Relaxed surfaces of FeNiSb2Ti2 (I-42d)

Miller indices refer to the conventional cell with roughly a = 5.9 Å, c = 11.7 Å. A slab's termination, or an adsorbate's site, needn't be the most stable one. Unless it was free, the lattice is the bulk crystal's, which may come from another functional.

A (102) slab (16 Fe, 16 Ni, 32 Sb and 32 Ti atoms), relaxed in r2SCAN with the first 26 atoms held:
96
Lattice="5.8829 0 0 0 16.6247 0 0 0 29.3354" pbc="T T F"
Ti 4.412 8.264 11.595
Ti 1.534 2.071 13.629
Sb 4.414 2.071 13.629
Ni 0 4.149 13.629
Sb 4.412 6.225 13.63
Ti 1.471 6.271 13.584
Fe 0 8.305 13.629
Ti 1.408 10.383 13.629
Sb 4.41 10.383 13.629
Fe 0 12.461 13.629
Sb 4.412 14.541 13.627
Ni 0 16.617 13.629
Ti 1.471 14.495 13.673
Fe 2.941 2.067 15.707
Sb 1.471 4.146 15.705
Ni 2.941 6.223 15.707
Sb 1.473 8.301 15.707
Ti 4.475 8.301 15.707
Ni 2.941 10.379 15.707
Sb 1.471 12.456 15.708
Ti 4.412 12.502 15.662
Fe 2.941 14.535 15.707
Sb 1.469 16.614 15.707
Ti 4.349 16.614 15.707
Ti 4.412 4.101 15.751
Ti 1.471 2.108 17.74
Sb 1.274 8.284 7.15
Sb 1.272 4.171 7.173
Sb 1.363 12.467 7.224
Sb 1.383 0.01 7.251
Ni 2.851 2.121 7.54
Ti 4.212 4.274 7.51
Ti 4.198 8.292 7.527
Ni 2.878 14.557 7.549
Ti 4.429 0.027 7.584
Fe 2.891 6.208 7.585
Fe 2.869 10.349 7.617
Ti 4.366 12.413 7.585
Ti 1.571 10.387 9.329
Fe 5.776 0.022 9.43
Ni 5.852 4.162 9.449
Ti 1.602 6.234 9.401
Ti 1.398 14.515 9.41
Ti 1.46 2.052 9.458
Sb 4.403 2.12 9.505
Sb 4.46 6.246 9.542
Ni 0.009 8.289 9.456
Sb 4.484 10.362 9.528
Fe 5.82 12.494 9.453
Sb 4.409 14.543 9.513
Ti 4.367 0.049 11.515
Sb 1.451 4.158 11.531
Sb 1.474 8.303 11.537
Sb 1.463 12.446 11.526
Sb 1.435 16.621 11.521
Fe 2.925 2.072 11.557
Ti 4.331 4.158 11.568
Fe 2.952 6.22 11.578
Ni 2.955 10.378 11.566
Ti 4.456 12.463 11.555
Ni 2.918 14.545 11.555
Sb 4.415 2.069 17.798
Fe 0.01 4.152 17.758
Ti 1.39 6.214 17.768
Sb 4.392 6.214 17.804
Fe 5.866 8.3 17.779
Ti 1.425 10.323 17.821
Sb 4.376 10.375 17.814
Ni 5.86 12.451 17.781
Ti 1.514 14.533 17.78
Sb 4.404 14.55 17.809
Ni 0.013 16.618 17.77
Sb 1.542 0.01 19.807
Sb 1.518 4.125 19.793
Sb 1.461 8.252 19.83
Sb 1.467 12.454 19.823
Ni 2.951 2.083 19.88
Ti 4.544 4.138 19.934
Ni 2.91 6.21 19.886
Ti 4.402 8.32 19.878
Fe 2.834 10.349 19.905
Ti 4.339 12.481 19.925
Fe 2.878 14.503 19.883
Ti 4.512 16.61 20.006
Fe 5.81 0.023 21.718
Ti 1.424 14.584 21.75
Ti 1.257 2.079 21.808
Fe 5.833 4.164 21.75
Ti 1.271 6.098 21.825
Ni 5.793 8.25 21.796
Ti 1.487 10.345 21.751
Ni 5.819 12.44 21.786
Sb 4.325 10.362 22.085
Sb 4.304 14.529 22.111
Sb 4.215 2.087 22.186
Sb 4.213 6.201 22.163
